Relaxed structures: P21/m HfS3(001) on Pnnm PtO2(010)

3 cells of HfS3(001) on 4 of PtO2(010), with [1-10] along [001]; the film is strained by +2.3% and +1.2% in the plane and −0.8% along its normal. The learned potential PET-MAD placed the film on the substrate, for up to three pairs of terminations. DFT then relaxed up to 6 Å on each side of the interface, with the rest of the substrate held and the rest of the film rigid, and the same atoms of each slab alone.

The interface (18 Hf, 80 O, 40 Pt and 54 S atoms), relaxed in r2SCAN+rVV10:
192
Lattice="6.3087 0 0 0 9.0028 0 0 0 64" pbc="T T F"
O 3.153 2.664 7.731
O 6.307 2.664 7.731
O 3.153 7.165 7.731
O 6.307 7.165 7.731
Pt 1.575 2.214 8.821
Pt 4.729 2.214 8.821
Pt 1.575 6.716 8.821
Pt 4.729 6.716 8.821
O 3.152 1.612 9.903
O 6.306 1.612 9.903
O 1.575 3.913 9.869
O 4.73 3.913 9.869
O 3.152 6.113 9.903
O 6.306 6.113 9.903
O 1.575 8.415 9.869
O 4.73 8.415 9.869
Pt 3.152 0.003 11.034
Pt 6.307 0.003 11.034
Pt 3.152 4.504 11.034
Pt 6.307 4.504 11.034
O 1.576 0.632 12.117
O 4.73 0.632 12.117
O 1.576 5.134 12.117
O 4.73 5.134 12.117
O 0 2.891 12.203
O 3.154 2.891 12.203
O 0 7.392 12.203
O 3.154 7.392 12.203
Pt 1.577 2.251 13.28
Pt 4.731 2.251 13.28
Pt 1.577 6.752 13.28
Pt 4.731 6.752 13.28
O 0 1.621 14.365
O 3.154 1.621 14.365
O 0 6.123 14.365
O 3.154 6.123 14.365
O 1.577 3.872 14.458
O 4.731 3.872 14.458
O 1.577 8.374 14.458
O 4.731 8.374 14.458
Pt 0 0 15.542
Pt 3.154 0 15.542
Pt 0 4.501 15.542
Pt 3.154 4.501 15.542
O 1.577 0.629 16.627
O 4.731 0.629 16.627
O 1.577 5.131 16.627
O 4.731 5.131 16.627
O 0 2.88 16.72
O 3.154 2.88 16.72
O 0 7.381 16.72
O 3.154 7.381 16.72
Pt 1.577 2.251 17.805
Pt 4.731 2.251 17.805
Pt 1.577 6.752 17.805
Pt 4.731 6.752 17.805
O 0 1.621 18.89
O 3.154 1.621 18.89
O 0 6.123 18.89
O 3.154 6.123 18.89
O 1.577 3.872 18.983
O 4.731 3.872 18.983
O 1.577 8.374 18.983
O 4.731 8.374 18.983
Pt 0 0 20.067
Pt 3.154 0 20.067
Pt 0 4.501 20.067
Pt 3.154 4.501 20.067
O 1.577 0.629 21.152
O 4.731 0.629 21.152
O 0 2.88 21.245
O 3.154 2.88 21.245
O 1.577 5.131 21.152
O 4.731 5.131 21.152
O 0 7.381 21.245
O 3.154 7.381 21.245
Pt 1.577 2.251 22.33
Pt 4.731 2.251 22.33
Pt 1.577 6.752 22.33
Pt 4.731 6.752 22.33
O 0 1.621 23.414
O 3.154 1.621 23.414
O 0 6.123 23.414
O 3.154 6.123 23.414
O 1.577 3.872 23.508
O 4.731 3.872 23.508
O 1.577 8.374 23.508
O 4.731 8.374 23.508
Pt 0 0.002 24.582
Pt 3.154 0.002 24.582
Pt 0 4.502 24.583
Pt 3.154 4.502 24.583
O 1.576 0.649 25.647
O 4.731 0.648 25.648
O 4.731 5.145 25.65
O 1.576 5.144 25.65
O 0.001 2.895 25.762
O 3.156 2.895 25.761
O 0 7.395 25.757
O 3.154 7.395 25.757
Pt 1.579 2.268 26.836
Pt 4.734 2.268 26.835
Pt 1.578 6.767 26.831
Pt 4.732 6.767 26.831
O 0.001 1.658 27.962
O 3.155 1.657 27.962
O 1.593 3.886 27.978
O 4.744 3.886 27.977
O 0 6.158 27.959
O 3.154 6.159 27.959
O 1.588 8.389 27.961
O 4.742 8.389 27.963
Pt 0.019 4.459 29.079
Pt 3.172 4.456 29.082
Pt 0.012 8.953 29.068
Pt 3.169 8.952 29.067
O 1.585 0.331 30.17
O 4.742 0.326 30.185
O 1.588 4.829 30.193
O 4.748 4.856 30.189
S 4.782 3.15 32.84
S 3.085 4.34 32.848
S 0.575 6.174 32.825
S 5.177 7.353 32.83
S 2.68 0.167 32.868
S 0.979 1.352 32.862
Hf 2.88 2.253 34.387
Hf 4.987 5.255 34.362
Hf 0.773 8.259 34.374
S 4.983 0.754 35.271
S 0.778 3.757 35.267
S 2.88 6.754 35.266
S 1.826 0.751 36.22
S 3.937 3.761 36.211
S 6.032 6.753 36.205
Hf 6.034 2.253 37.103
Hf 1.828 5.254 37.103
Hf 3.931 8.255 37.103
S 5.823 0.152 38.636
S 4.138 1.365 38.632
S 1.617 3.153 38.636
S 6.241 4.366 38.632
S 3.72 6.154 38.636
S 2.036 7.367 38.632
S 1.693 0.842 41.682
S 0.007 2.051 41.695
S 3.796 3.843 41.682
S 2.11 5.052 41.695
S 5.899 6.844 41.682
S 4.213 8.053 41.695
Hf 1.905 2.944 43.221
Hf 4.008 5.945 43.221
Hf 6.111 8.946 43.221
S 4.011 1.446 44.116
S 6.114 4.447 44.116
S 1.908 7.448 44.116
S 0.855 1.444 45.053
S 2.958 4.444 45.053
S 5.061 7.445 45.053
Hf 5.061 2.947 45.95
Hf 0.855 5.948 45.95
Hf 2.958 8.949 45.95
S 4.85 0.846 47.484
S 3.166 2.059 47.479
S 0.644 3.847 47.484
S 5.269 5.06 47.479
S 2.747 6.848 47.484
S 1.063 8.061 47.479
S 0.721 1.536 50.529
S 5.343 2.745 50.542
S 2.824 4.537 50.529
S 1.137 5.746 50.542
S 4.926 7.538 50.529
S 3.24 8.747 50.542
Hf 5.138 0.637 52.068
Hf 0.932 3.638 52.068
Hf 3.035 6.639 52.068
S 3.036 2.136 52.957
S 5.139 5.137 52.957
S 0.933 8.138 52.957
S 6.191 2.136 53.892
S 1.985 5.137 53.892
S 4.088 8.138 53.892
Hf 1.982 0.639 54.784
Hf 4.085 3.64 54.784
Hf 6.188 6.641 54.784
S 3.877 1.543 56.321
S 2.183 2.742 56.31
S 5.98 4.543 56.321
S 4.286 5.743 56.31
S 1.774 7.544 56.321
S 0.081 8.744 56.31

The strained slab of P21/m HfS3(001) alone (18 Hf and 54 S atoms), relaxed in r2SCAN+rVV10:
72
Lattice="6.3087 0 0 0 9.0028 0 0 0 38.4" pbc="T T F"
S 2.673 0.154 7.454
S 0.971 1.35 7.458
S 4.776 3.155 7.454
S 3.074 4.351 7.458
S 0.57 6.156 7.454
S 5.176 7.352 7.458
Hf 2.875 2.251 8.99
Hf 4.978 5.252 8.99
Hf 0.772 8.253 8.99
S 4.978 0.75 9.885
S 0.772 3.752 9.885
S 2.875 6.752 9.885
S 1.824 0.751 10.824
S 3.927 3.752 10.824
S 6.029 6.753 10.824
Hf 6.029 2.25 11.719
Hf 1.823 5.251 11.719
Hf 3.926 8.252 11.719
S 4.134 1.362 13.248
S 6.237 4.363 13.248
S 2.031 7.364 13.248
S 5.818 0.149 13.252
S 1.613 3.15 13.252
S 3.715 6.15 13.252
S 1.689 0.839 16.297
S 0.002 2.048 16.311
S 3.792 3.84 16.297
S 2.105 5.049 16.311
S 5.894 6.841 16.297
S 4.208 8.05 16.311
Hf 1.9 2.941 17.837
Hf 4.003 5.941 17.837
Hf 6.106 8.943 17.837
S 4.006 1.443 18.732
S 6.109 4.444 18.732
S 1.903 7.444 18.732
S 0.851 1.44 19.669
S 2.954 4.441 19.669
S 5.056 7.442 19.669
Hf 5.056 2.944 20.566
Hf 0.851 5.945 20.566
Hf 2.954 8.946 20.566
S 4.846 0.843 22.099
S 3.161 2.056 22.095
S 0.64 3.844 22.099
S 5.264 5.057 22.095
S 2.743 6.845 22.099
S 1.058 8.058 22.095
S 0.716 1.533 25.144
S 2.819 4.534 25.144
S 4.922 7.535 25.144
S 5.338 2.742 25.158
S 1.132 5.743 25.158
S 3.235 8.744 25.158
Hf 5.133 0.634 26.684
Hf 0.928 3.635 26.684
Hf 3.03 6.636 26.684
S 3.032 2.132 27.572
S 5.135 5.133 27.572
S 0.929 8.134 27.572
S 6.186 2.133 28.508
S 1.98 5.134 28.508
S 4.083 8.135 28.508
Hf 1.978 0.635 29.4
Hf 4.08 3.636 29.4
Hf 6.183 6.637 29.4
S 3.872 1.539 30.936
S 2.179 2.739 30.925
S 5.975 4.54 30.936
S 4.282 5.74 30.925
S 1.769 7.541 30.936
S 0.076 8.741 30.925
